Relaxed structures: Pnma PtSi(100) on P63/mmc YCuO2(11-20)

3 cells of PtSi(100) on 1 of YCuO2(11-20), with [001] along [1-100]; the film is strained by +4.9% and +2.8% in the plane and −3.7% along its normal. The learned potential PET-MAD placed the film on the substrate, for up to three pairs of terminations. DFT then relaxed up to 6 Å on each side of the interface, with the rest of the substrate held and the rest of the film rigid, and the same atoms of each slab alone.

The interface (22 Cu, 44 O, 30 Pt, 30 Si and 22 Y atoms), relaxed in r2SCAN+rVV10:
148
Lattice="6.0948 0 0 0 11.3472 0 0 0 44.8" pbc="T T F"
O 4.213 1.042 6.574
O 4.219 4.618 6.584
Y 6.092 5.678 6.64
O 1.883 6.714 6.576
O 1.874 10.29 6.587
Y 6.092 11.343 6.643
Cu 4.247 2.83 6.68
Cu 1.859 8.502 6.683
Y 3.046 0 8.143
Y 3.046 5.668 8.143
O 0.992 1.038 8.24
O 0.99 4.637 8.241
O 5.099 6.71 8.242
O 5.1 10.308 8.245
Cu 0.941 2.838 8.281
Cu 5.145 8.509 8.286
Y 0 0.001 10.035
O 4.061 1.022 9.989
Cu 4.072 2.836 9.974
O 4.062 4.65 9.992
Y 6.094 5.674 10.034
O 2.033 6.694 9.989
Cu 2.027 8.509 9.973
O 2.033 10.323 9.99
Y 3.047 0 11.752
O 1.016 1.024 11.752
Cu 1.016 2.837 11.752
O 1.016 4.649 11.752
Y 3.047 5.674 11.752
O 5.079 6.698 11.752
Cu 5.079 8.51 11.752
O 5.079 10.323 11.752
Y 0 0 13.511
O 4.063 1.024 13.511
Cu 4.063 2.837 13.511
O 4.063 4.649 13.511
Y 0 5.674 13.511
O 2.032 6.698 13.511
Cu 2.032 8.51 13.511
O 2.032 10.323 13.511
Y 3.047 0 15.271
O 1.016 1.024 15.271
Cu 1.016 2.837 15.271
O 1.016 4.649 15.271
Y 3.047 5.674 15.271
O 5.079 6.698 15.271
Cu 5.079 8.51 15.271
O 5.079 10.323 15.271
Y 0 0 17.03
O 4.063 1.024 17.03
Cu 4.063 2.837 17.03
O 4.063 4.649 17.03
Y 0 5.674 17.03
O 2.032 6.698 17.03
Cu 2.032 8.51 17.03
O 2.032 10.323 17.03
Y 3.047 0 18.789
O 1.016 1.024 18.789
Cu 1.016 2.837 18.789
O 1.016 4.649 18.789
Y 3.047 5.674 18.789
O 5.079 6.698 18.789
Cu 5.079 8.51 18.789
O 5.079 10.323 18.789
Cu 4.114 2.773 20.448
O 4.167 4.576 20.437
Y 0.045 5.714 20.539
O 1.973 10.294 20.54
O 4.023 0.981 20.573
O 2.113 6.667 20.579
Cu 2.066 8.483 20.576
Y 6.062 11.343 20.61
Y 3.153 5.436 22.194
O 1.017 4.678 22.291
O 5.081 6.739 22.286
Y 2.959 11.291 22.332
Cu 5.01 8.561 22.354
O 5.05 10.384 22.418
O 0.928 1.017 22.453
Cu 0.919 2.858 22.516
O 4.321 4.483 23.882
O 2.416 9.835 23.931
O 3.693 1.207 23.976
Y 0.152 5.937 24.036
Cu 2.434 7.975 24.032
Y 5.817 0.258 24.214
O 2.428 6.142 24.219
Cu 5.762 3.391 24.891
Si 3.384 5.073 25.192
Si 3.172 1.76 25.464
Si 2.712 9.802 25.62
Pt 1.864 3.603 26.214
Pt 5.025 9.716 26.544
Pt 1.567 0.291 26.555
Pt 1.494 7.925 26.587
Pt 5.24 1.887 26.748
Pt 5.095 5.858 26.658
Si 3.813 7.758 27.326
Si 3.857 0.123 27.531
Si 4.02 3.84 27.532
Si 0.951 5.748 28.099
Si 0.821 9.57 28.171
Si 0.937 1.938 28.355
Pt 2.217 3.802 29.181
Pt 2.244 7.512 29.281
Pt 4.643 9.316 29.316
Pt 2.209 11.294 29.302
Pt 4.643 1.809 29.389
Pt 4.653 5.564 29.36
Si 5.981 3.795 30.224
Si 6 7.514 30.163
Si 5.939 11.316 30.25
Si 2.887 2 30.974
Si 2.887 5.782 30.974
Si 2.887 9.565 30.974
Pt 1.57 0.24 31.972
Pt 5.217 2.135 31.996
Pt 1.57 4.023 31.972
Pt 5.217 5.917 31.996
Pt 1.57 7.805 31.972
Pt 5.217 9.699 31.996
Si 3.915 0.141 32.973
Si 3.915 3.923 32.973
Si 3.915 7.706 32.973
Si 0.816 1.828 33.756
Si 0.816 5.61 33.756
Si 0.816 9.393 33.756
Pt 2.14 3.608 34.625
Pt 2.14 7.39 34.625
Pt 2.14 11.173 34.625
Pt 4.568 1.846 34.683
Pt 4.568 5.628 34.683
Pt 4.568 9.41 34.683
Si 5.963 0.136 35.804
Si 5.963 3.919 35.804
Si 5.963 7.701 35.804
Si 2.928 2.141 36.55
Si 2.928 5.924 36.55
Si 2.928 9.706 36.55
Pt 1.737 0.284 37.371
Pt 5.253 2.151 37.407
Pt 1.737 4.066 37.371
Pt 5.253 5.934 37.407
Pt 1.737 7.849 37.371
Pt 5.253 9.716 37.407
Si 4.019 0.247 38.204
Si 4.019 4.03 38.204
Si 4.019 7.812 38.204

The strained slab of Pnma PtSi(100) alone (30 Pt and 30 Si atoms), relaxed in r2SCAN+rVV10:
60
Lattice="6.0948 0 0 0 11.3472 0 0 0 25.6" pbc="T T F"
Si 2.833 2.115 6.541
Si 2.833 5.898 6.542
Si 2.833 9.68 6.541
Pt 1.614 0.232 7.356
Pt 5.086 2.124 7.412
Pt 1.614 4.014 7.356
Pt 5.086 5.907 7.412
Pt 1.614 7.797 7.356
Pt 5.086 9.689 7.412
Si 3.927 0.205 8.228
Si 3.927 3.987 8.228
Si 3.927 7.77 8.228
Si 0.872 1.96 8.969
Si 0.872 5.742 8.969
Si 0.872 9.525 8.969
Pt 2.291 3.632 10.088
Pt 2.291 7.414 10.088
Pt 2.291 11.197 10.088
Pt 4.685 1.626 10.166
Pt 4.685 5.408 10.166
Pt 4.685 9.191 10.166
Si 6.03 3.641 10.996
Si 6.03 7.423 10.996
Si 6.03 11.206 10.996
Si 2.921 1.969 11.788
Si 2.921 5.751 11.788
Si 2.921 9.534 11.788
Pt 1.604 0.209 12.786
Pt 5.25 2.103 12.81
Pt 1.604 3.992 12.786
Pt 5.25 5.886 12.81
Pt 1.604 7.774 12.786
Pt 5.25 9.668 12.81
Si 3.949 0.11 13.787
Si 3.949 3.892 13.787
Si 3.949 7.675 13.787
Si 0.85 1.797 14.57
Si 0.85 5.579 14.57
Si 0.85 9.361 14.57
Pt 2.174 3.577 15.439
Pt 2.174 7.359 15.439
Pt 2.174 11.142 15.439
Pt 4.602 1.815 15.497
Pt 4.602 5.597 15.497
Pt 4.602 9.379 15.497
Si 5.997 0.105 16.618
Si 5.997 3.887 16.618
Si 5.997 7.67 16.618
Si 2.962 2.11 17.364
Si 2.962 5.893 17.364
Si 2.962 9.675 17.364
Pt 1.771 0.253 18.185
Pt 5.287 2.12 18.221
Pt 1.771 4.035 18.185
Pt 5.287 5.903 18.221
Pt 1.771 7.817 18.185
Pt 5.287 9.685 18.221
Si 4.053 0.216 19.018
Si 4.053 3.999 19.018
Si 4.053 7.781 19.018
